Relaxed surfaces of Y2Ge5 (Pmmn)

Miller indices refer to the conventional cell with roughly a = 3.9 Å, b = 4.1 Å, c = 18.3 Å. A slab's termination, or an adsorbate's site, needn't be the most stable one. Unless it was free, the lattice is the bulk crystal's, which may come from another functional.

A (112) slab with N added as an adsorbate (30 Ge, 1 N and 12 Y atoms), relaxed in RPBE with the first 26 atoms held:
43
Lattice="5.7024 0 0 -0.1612 19.6215 0 0 0 23.5168" pbc="T T F"
Ge 3.018 13.443 6.422
Ge 2.946 15.892 7.172
Y 0.111 14.408 7.262
Ge 2.982 5.65 7.553
Ge 0.383 5.669 7.575
Y 4.383 10.814 7.573
Ge 1.504 11.73 7.587
Ge 1.769 2.111 7.757
Y 4.558 3.095 8.101
Ge 0.195 8.109 8.213
Ge 3.122 8.081 8.174
Y 2.95 18.967 8.475
Ge 0.263 0.298 8.572
Ge 1.432 16.319 9.265
Ge 4.554 16.368 9.289
Ge 0.203 12.765 9.622
Y 3.029 13.572 9.757
Y 1.695 9.94 10.108
Ge 0.28 4.85 10.201
Ge 3.143 4.858 10.19
Ge 4.607 1.385 10.531
Ge 4.51 10.785 10.486
Ge 0.272 7.312 10.826
Ge 3.135 7.32 10.816
Y 1.721 2.23 10.909
Y 0.226 18.219 11.26
Ge 3.077 19 11.406
Ge 4.361 15.381 11.731
Ge 1.831 15.445 11.762
Ge 3.14 11.867 12.435
Y 0.29 12.817 12.544
Ge 0.251 4.082 12.847
Ge 3.214 4.08 12.814
Y 4.551 9.074 12.904
Ge 1.821 0.457 13.246
Ge 1.637 10.058 13.259
Ge 0.406 6.524 13.441
Ge 2.995 6.523 13.425
Y 4.649 1.232 13.596
Ge 0.23 15.83 13.712
Y 3.24 17.554 13.962
Ge 0.52 18.35 14.916
N 4.498 19.055 14.914

A (112) slab with N added as an adsorbate (30 Ge, 1 N and 12 Y atoms), relaxed in RPBE with the first 26 atoms held:
43
Lattice="5.7024 0 0 -0.1612 19.6215 0 0 0 23.5168" pbc="T T F"
Ge 3.018 13.443 6.422
Ge 2.946 15.892 7.172
Y 0.111 14.408 7.262
Ge 2.982 5.65 7.553
Ge 0.383 5.669 7.575
Y 4.383 10.814 7.573
Ge 1.504 11.73 7.587
Ge 1.769 2.111 7.757
Y 4.558 3.095 8.101
Ge 0.195 8.109 8.213
Ge 3.122 8.081 8.174
Y 2.95 18.967 8.475
Ge 0.263 0.298 8.572
Ge 1.432 16.319 9.265
Ge 4.554 16.368 9.289
Ge 0.203 12.765 9.622
Y 3.029 13.572 9.757
Y 1.695 9.94 10.108
Ge 0.28 4.85 10.201
Ge 3.143 4.858 10.19
Ge 4.607 1.385 10.531
Ge 4.51 10.785 10.486
Ge 0.272 7.312 10.826
Ge 3.135 7.32 10.816
Y 1.721 2.23 10.909
Y 0.226 18.219 11.26
Ge 3.06 18.998 11.389
Ge 4.411 15.41 11.714
Ge 1.835 15.476 11.737
Ge 3.173 11.909 12.431
Y 0.323 12.846 12.541
Ge 0.326 4.149 12.877
Y 4.605 9.15 12.902
Ge 3.089 4.428 13.014
Ge 1.686 10.107 13.282
Ge 1.915 0.362 13.429
Y 4.737 1.223 13.514
Ge 0.3 6.599 13.471
Ge 2.796 6.94 13.508
N 4.475 3.37 13.707
Ge 0.318 15.84 13.831
Y 3.15 17.314 13.76
Ge 0.285 18.24 14.655

A (013) slab (40 Ge and 16 Y atoms), relaxed in r2SCAN with the first 20 atoms held:
56
Lattice="3.8967 0 0 0 22.348 0 0 0 28.4823" pbc="T T F"
Y 2.923 10.09 12.124
Ge 2.923 13.322 12.438
Ge 2.923 17.17 12.359
Ge 0.974 1.794 12.664
Ge 0.974 20.294 12.743
Y 0.974 5.026 12.979
Ge 0.974 11.984 13.293
Ge 0.974 8.037 13.435
Y 0.974 15.233 13.597
Ge 0.974 18.213 14.073
Ge 2.923 21.41 14.41
Y 2.923 2.043 14.885
Ge 2.923 9.238 15.047
Ge 2.923 5.291 15.189
Y 2.923 12.249 15.503
Ge 2.923 19.329 15.739
Ge 2.923 15.481 15.818
Ge 0.974 3.954 16.044
Ge 0.974 0.105 16.123
Y 0.974 7.186 16.359
Ge 2.923 17.139 7.788
Ge 2.923 0.723 8.201
Y 2.923 19.946 8.286
Ge 2.923 4.754 8.638
Ge 2.923 11.07 8.894
Y 2.923 7.844 9.102
Ge 2.923 15.114 9.178
Ge 0.974 21.886 9.204
Ge 0.974 18.088 9.371
Y 0.974 2.638 9.509
Ge 0.974 5.811 9.721
Ge 0.974 9.869 9.804
Y 0.974 13.017 10.182
Ge 0.974 16.008 10.678
Ge 2.923 19.26 11.106
Y 2.923 22.216 11.485
Ge 2.923 3.106 11.716
Ge 2.923 7.124 11.935
Ge 0.974 10.151 16.547
Ge 0.974 14.17 16.767
Y 0.974 17.408 16.997
Ge 0.974 20.364 17.377
Ge 2.923 1.267 17.804
Y 2.923 4.258 18.3
Ge 2.923 7.407 18.678
Ge 2.923 11.465 18.761
Y 2.923 14.637 18.974
Ge 2.923 21.535 19.112
Ge 0.974 2.161 19.305
Ge 2.923 17.737 19.279
Y 0.974 9.431 19.381
Ge 0.974 6.205 19.588
Ge 0.974 12.522 19.844
Y 0.974 19.677 20.197
Ge 0.974 16.552 20.281
Ge 0.974 0.137 20.695

A (115) slab (50 Ge and 20 Y atoms), relaxed in r2SCAN:
70
Lattice="5.592 0 0 2.3929 23.4507 0 0 0 26.4366" pbc="T T F"
Ge 2.531 10.962 8.093
Y 5.609 1.282 8.159
Ge 4.254 3.893 8.186
Ge 2.816 1.899 8.408
Y 3.953 13.927 8.609
Ge 2.615 16.597 8.735
Y 1.463 4.75 8.858
Ge 5.602 7.361 8.94
Ge 6.767 14.646 8.992
Ge 2.558 21.846 9.068
Ge 3.099 7.271 9.185
Ge 4.624 11.162 9.296
Y 5.386 17.391 9.483
Ge 4.057 19.987 9.786
Ge 6.484 20.279 10.201
Ge 2.744 9.491 10.277
Y 5.316 22.972 10.291
Ge 1.543 2.336 10.616
Ge 5.808 9.212 10.588
Y 1.399 12.156 10.712
Ge 0.122 0.322 10.899
Ge 5.476 5.881 11.091
Y 4.298 3.105 11.155
Ge 5.479 15.015 11.173
Ge 2.817 5.699 11.372
Ge 4.139 12.941 11.359
Y 2.656 15.787 11.72
Ge 6.84 18.487 11.934
Ge 4.017 18.581 12.025
Y 2.63 21.238 12.484
Ge 5.643 7.741 12.747
Ge 4.328 0.656 12.945
Ge 2.866 7.643 12.895
Y 4.213 10.375 12.92
Ge 5.431 21.903 12.985
Y 1.541 1.418 13.516
Ge 2.887 4.15 13.542
Ge 1.425 11.137 13.491
Ge 2.715 13.34 13.451
Ge 5.703 4.051 13.69
Y 5.516 14.005 13.953
Ge 4.13 16.662 14.411
Ge 6.899 16.756 14.502
Y 5.49 19.457 14.716
Ge 2.937 6.094 15.064
Ge 4.007 22.302 15.077
Ge 5.869 5.912 15.346
Y 1.455 8.688 15.282
Ge 2.667 20.228 15.264
Ge 5.631 11.471 15.537
Y 6.747 23.087 15.725
Ge 5.537 2.581 15.848
Ge 4.211 9.457 15.821
Y 2.83 12.272 16.146
Ge 3.009 2.301 16.159
Ge 1.662 14.965 16.236
Ge 4.089 15.256 16.651
Y 2.76 17.852 16.954
Ge 1.129 0.631 17.14
Ge 2.655 4.522 17.252
Ge 5.588 13.397 17.369
Ge 6.971 20.597 17.445
Ge 5.743 4.432 17.497
Y 4.29 7.043 17.578
Ge 5.531 18.647 17.702
Y 4.194 21.317 17.827
Ge 2.937 9.894 18.028
Ge 3.222 0.831 18.343
Ge 1.499 7.9 18.251
Y 5.736 10.511 18.278

A (015) slab (40 Ge and 16 Y atoms), relaxed in r2SCAN:
56
Lattice="3.8967 0 0 0 27.5102 0 0 0 25.8865" pbc="T T F"
Ge 2.923 5.64 7.671
Ge 0.974 10.669 8.294
Ge 2.923 18.427 8.396
Y 2.923 2.532 8.525
Y 0.974 7.731 8.65
Ge 0.974 24.268 8.555
Ge 2.923 27.144 8.58
Ge 2.923 12.132 8.705
Ge 0.974 4.673 8.899
Ge 2.923 22.739 9.142
Y 2.923 15.038 9.367
Ge 0.974 17.282 9.423
Y 0.974 20.477 9.373
Ge 0.974 0.856 9.934
Ge 2.923 25.395 10.344
Ge 2.923 8.729 10.623
Y 2.923 5.488 11.063
Y 0.974 10.878 11.282
Ge 0.974 13.857 11.272
Ge 2.923 2.513 11.408
Ge 2.923 21.484 11.451
Y 2.923 18.246 11.644
Ge 0.974 7.603 11.819
Y 0.974 23.74 11.94
Ge 0.974 26.83 11.869
Ge 2.923 15.226 12.269
Ge 0.974 20.294 12.575
Ge 0.974 3.916 12.771
Ge 2.923 0.734 13.116
Ge 2.923 11.867 13.311
Ge 0.974 16.934 13.618
Y 2.923 8.421 13.946
Ge 2.923 5.33 14.017
Ge 2.923 24.557 14.067
Y 0.974 13.914 14.243
Ge 0.974 10.677 14.435
Ge 0.974 2.137 14.478
Ge 2.923 18.304 14.615
Y 2.923 21.283 14.605
Y 0.974 26.673 14.823
Ge 0.974 23.432 15.264
Ge 0.974 6.765 15.543
Ge 2.923 3.794 15.953
Y 2.923 11.683 16.513
Ge 2.923 14.879 16.464
Y 0.974 17.122 16.52
Ge 0.974 9.421 16.745
Ge 2.923 27.488 16.988
Ge 0.974 20.028 17.182
Y 2.923 24.429 17.237
Ge 0.974 5.017 17.307
Ge 2.923 7.892 17.331
Y 0.974 2.119 17.362
Ge 0.974 13.734 17.49
Ge 2.923 21.492 17.593
Ge 0.974 26.52 18.216

A (014) slab (40 Ge and 16 Y atoms), relaxed in r2SCAN with the first 20 atoms held:
56
Lattice="3.8967 0 0 0 24.7394 0 0 0 27.4656" pbc="T T F"
Ge 2.923 7.218 12.076
Ge 2.923 0.941 12.155
Y 2.923 3.959 12.219
Y 0.974 19.45 12.194
Ge 0.974 16.19 12.336
Ge 0.974 22.467 12.258
Y 0.974 9.255 12.976
Ge 0.974 12.3 13.016
Ge 0.974 6.01 13.105
Ge 0.974 2.209 13.709
Ge 2.923 23.801 13.756
Ge 2.923 13.709 14.45
Ge 2.923 19.999 14.36
Y 2.923 16.754 14.49
Ge 2.923 9.819 15.129
Ge 2.923 3.542 15.208
Y 0.974 22.05 15.247
Ge 0.974 0.329 15.311
Y 2.923 6.559 15.272
Ge 0.974 18.791 15.39
Ge 2.923 14.684 8.029
Ge 2.923 8.437 8.666
Y 2.923 11.492 8.74
Ge 0.974 20.479 8.777
Ge 2.923 4.38 8.857
Ge 0.974 13.597 9.122
Ge 2.923 23.145 9.102
Y 0.974 16.654 9.176
Ge 2.923 18.913 9.166
Y 2.923 1.291 9.316
Ge 0.974 9.578 9.712
Y 0.974 6.465 9.903
Ge 0.974 3.331 9.999
Ge 0.974 24.27 10.583
Ge 2.923 21.277 10.744
Ge 2.923 17.371 11.309
Y 2.923 14.167 11.385
Ge 2.923 11.176 11.664
Ge 0.974 14.833 15.802
Y 0.974 11.842 16.081
Ge 0.974 8.638 16.156
Ge 0.974 4.732 16.722
Ge 2.923 1.739 16.882
Ge 2.923 22.678 17.466
Y 2.923 19.544 17.563
Ge 2.923 16.431 17.754
Y 0.974 24.718 18.15
Ge 0.974 7.096 18.299
Y 2.923 9.355 18.289
Ge 2.923 12.412 18.343
Ge 0.974 2.864 18.364
Ge 0.974 21.629 18.609
Ge 2.923 5.53 18.689
Y 0.974 14.517 18.726
Ge 0.974 17.572 18.799
Ge 0.974 11.325 19.437

A (107) slab (50 Ge and 20 Y atoms), relaxed in r2SCAN with the first 25 atoms held:
70
Lattice="4.0108 0 0 0 33.1466 0 0 0 26.2377" pbc="T T F"
Ge 3.008 0.427 11.896
Ge 1.003 14.667 11.946
Ge 3.008 28.964 12.078
Y 3.008 10.158 12.274
Ge 1.003 5.501 12.386
Y 1.003 24.476 12.436
Ge 3.008 19.807 12.532
Ge 1.003 8.006 12.585
Y 3.008 3.337 12.681
Ge 3.008 22.312 12.731
Y 1.003 17.654 12.843
Ge 1.003 31.995 13.039
Ge 3.008 13.145 13.171
Ge 1.003 27.385 13.221
Ge 3.008 30.367 14.11
Ge 1.003 11.461 14.16
Ge 3.008 25.757 14.292
Y 3.008 6.952 14.488
Ge 1.003 2.294 14.6
Y 1.003 21.269 14.65
Ge 3.008 16.6 14.745
Ge 1.003 4.799 14.799
Y 3.008 0.13 14.895
Ge 3.008 19.105 14.945
Y 1.003 14.448 15.057
Ge 3.008 1.766 7.577
Ge 1.003 12.04 7.905
Ge 3.008 26.381 8.036
Ge 1.003 14.467 8.071
Y 3.008 16.492 8.18
Ge 3.008 28.805 8.232
Y 1.003 30.813 8.185
Y 3.008 10.08 8.479
Y 1.003 24.389 8.626
Ge 1.003 0.674 8.808
Ge 3.008 19.5 8.998
Ge 3.008 3.45 9.432
Ge 1.003 4.909 9.48
Ge 1.003 18.092 9.533
Y 3.008 13.394 9.947
Ge 3.008 32.176 9.859
Ge 1.003 8.751 10.081
Ge 3.008 23.069 10.249
Y 1.003 27.737 10.17
Ge 1.003 11.276 10.393
Ge 3.008 25.588 10.526
Y 3.008 6.688 10.608
Y 1.003 20.947 10.716
Ge 1.003 1.857 11.004
Ge 3.008 16.159 11.148
Ge 1.003 30.525 11.068
Ge 1.003 28.914 15.179
Ge 3.008 10.028 15.252
Ge 1.003 24.213 15.417
Ge 3.008 27.273 16.291
Ge 1.003 8.362 16.398
Y 3.008 3.576 16.625
Y 1.003 17.864 16.734
Ge 1.003 32.197 16.802
Ge 3.008 13.333 16.913
Ge 3.008 21.89 16.942
Y 3.008 30.176 16.957
Ge 1.003 1.46 17.079
Y 1.003 11.299 17.09
Ge 1.003 5.781 17.195
Ge 3.008 15.757 17.166
Ge 1.003 25.722 17.448
Ge 1.003 20.626 17.679
Ge 3.008 24.204 17.767
Ge 3.008 7.263 17.966

A (116) slab (50 Ge and 20 Y atoms), relaxed in r2SCAN with the first 26 atoms held:
70
Lattice="5.592 0 0 -0.4837 25.2163 0 0 0 25.641" pbc="T T F"
Ge 1.479 1.814 10.873
Y -0.202 16.946 11.249
Y 4.275 2.551 11.529
Ge -0.04 8.868 11.54
Ge 2.756 8.9 11.569
Ge 3.952 19.587 11.729
Ge 1.156 19.694 11.825
Ge 0.04 5.197 12.014
Ge 2.836 5.165 11.985
Y 1.317 11.514 12.025
Y -0.282 22.335 12.305
Ge 4.113 12.251 12.681
Ge -0.121 14.365 12.693
Ge 2.514 23.057 12.948
Ge 3.872 25.172 12.96
Y 2.675 15.087 13.336
Y 1.559 0.692 13.616
Ge 2.836 7.009 13.627
Ge 0.04 7.041 13.656
Ge 1.237 17.728 13.816
Ge 4.033 17.835 13.912
Ge 0.121 3.306 14.072
Ge 2.917 3.338 14.101
Y 4.194 9.655 14.112
Y 2.594 20.476 14.392
Ge 1.398 10.392 14.768
Ge 2.653 8.77 7.932
Ge -0.128 8.837 7.962
Y 1.114 15.572 8.049
Y 5.568 1.031 8.314
Ge -0.286 18.056 8.342
Ge 3.926 15.966 8.383
Ge 2.778 1.625 8.65
Ge 4.215 3.629 8.665
Ge -0.344 23.231 8.955
Y 2.551 18.752 9.165
Y 1.414 4.416 9.47
Ge 2.728 10.661 9.531
Ge -0.159 10.706 9.599
Ge 1.093 21.259 9.578
Ge -0.108 7.055 9.84
Ge 2.869 7.059 9.874
Y 4.022 13.385 10.011
Ge 3.537 21.565 10.092
Y 2.412 24.248 10.26
Ge 1.224 14.085 10.504
Ge 2.623 16.18 10.597
Ge -0.388 24.988 10.903
Ge 2.781 12.434 14.738
Ge -0.23 21.243 15.044
Ge 1.169 23.338 15.137
Y -0.019 13.174 15.381
Ge 4.448 15.857 15.549
Y 3.963 24.038 15.63
Ge 0.008 5.147 15.767
Ge 2.985 5.151 15.801
Ge 3.036 1.5 16.041
Ge 0.149 1.545 16.11
Ge 1.3 16.163 16.063
Y 1.463 7.79 16.171
Y -0.158 18.67 16.476
Ge 2.737 14.192 16.686
Ge 4.254 8.577 16.976
Ge 0.098 10.581 16.991
Y 2.9 11.175 17.327
Ge 2.678 19.367 17.299
Ge 4.059 21.457 17.258
Y 1.279 21.85 17.592
Ge 0.224 3.436 17.709
Ge 3.005 3.369 17.679
